Relaxed crystal structures

HfV2Ga4 (I4/mmm), relaxed in r2SCAN:
{"group": "I4/mmm", "cell": {"a": 6.405, "c": 5.149}, "sites": [["Hf", "2a", 0, 0, 0], ["V", "4d", 0, 0.5, 0.25], ["Ga", "8h", 0.3029, 0.3029, 0]]}

HfAuGa (P-6m2), relaxed in r2SCAN:
{"group": "P-6m2", "cell": {"a": 4.431, "c": 3.133}, "sites": [["Hf", "1a", 0, 0, 0], ["Au", "1d", "1/3", "2/3", 0.5], ["Ga", "1f", "2/3", "1/3", 0.5]]}

HfNi4Ga3 (Im-3m), relaxed in r2SCAN:
{"group": "Im-3m", "cell": {"a": 5.924}, "sites": [["Hf", "2a", 0, 0, 0], ["Ga", "6b", 0, 0.5, 0.5], ["Ni", "8c", 0.25, 0.25, 0.25]]}

HfNi4Ga3 (P4/mmm), relaxed in r2SCAN:
{"group": "P4/mmm", "cell": {"a": 4.137, "c": 6.023}, "sites": [["Hf", "1a", 0, 0, 0], ["Ga", "1c", 0.5, 0.5, 0], ["Ga", "1b", 0, 0, 0.5], ["Ga", "1d", 0.5, 0.5, 0.5], ["Ni", "4i", 0, 0.5, 0.2671]]}

Hf5Ga3 (P63/mcm), no spin, relaxed in r2SCAN:
{"group": "P6_3/mcm", "cell": {"a": 7.961, "c": 5.678}, "sites": [["Hf", "4d", "1/3", "2/3", 0], ["Hf", "6g", 0.2426, 0, 0.25], ["Ga", "6g", 0.6075, 0, 0.25]]}

HfCu4Ga3 (P4/mmm), relaxed in r2SCAN:
{"group": "P4/mmm", "cell": {"a": 4.065, "c": 6.788}, "sites": [["Hf", "1a", 0, 0, 0], ["Ga", "1c", 0.5, 0.5, 0], ["Ga", "1b", 0, 0, 0.5], ["Ga", "1d", 0.5, 0.5, 0.5], ["Cu", "4i", 0, 0.5, 0.2707]]}

HfPtGa5 (P4/mmm), relaxed in r2SCAN:
{"group": "P4/mmm", "cell": {"a": 4.28, "c": 6.571}, "sites": [["Hf", "1a", 0, 0, 0], ["Pt", "1b", 0, 0, 0.5], ["Ga", "1c", 0.5, 0.5, 0], ["Ga", "4i", 0, 0.5, 0.2863]]}

HfCu2Ga5 (I4/mmm), relaxed in r2SCAN:
{"group": "I4/mmm", "cell": {"a": 3.951, "c": 15.381}, "sites": [["Hf", "2a", 0, 0, 0], ["Ga", "2b", 0, 0, 0.5], ["Ga", "8g", 0, 0.5, 0.1403], ["Cu", "4e", 0, 0, 0.2496]]}

HfRhGa5 (P4/mmm), relaxed in r2SCAN:
{"group": "P4/mmm", "cell": {"a": 4.2, "c": 6.613}, "sites": [["Hf", "1a", 0, 0, 0], ["Rh", "1b", 0, 0, 0.5], ["Ga", "1c", 0.5, 0.5, 0], ["Ga", "4i", 0, 0.5, 0.2933]]}

HfPdGa5 (P4/mmm), relaxed in r2SCAN:
{"group": "P4/mmm", "cell": {"a": 4.287, "c": 6.524}, "sites": [["Hf", "1a", 0, 0, 0], ["Pd", "1b", 0, 0, 0.5], ["Ga", "1c", 0.5, 0.5, 0], ["Ga", "4i", 0, 0.5, 0.2868]]}

HfPtZnGa4 (P4/mmm), relaxed in r2SCAN:
{"group": "P4/mmm", "cell": {"a": 4.214, "c": 6.637}, "sites": [["Hf", "1a", 0, 0, 0], ["Pt", "1b", 0, 0, 0.5], ["Zn", "1c", 0.5, 0.5, 0], ["Ga", "4i", 0, 0.5, 0.284]]}
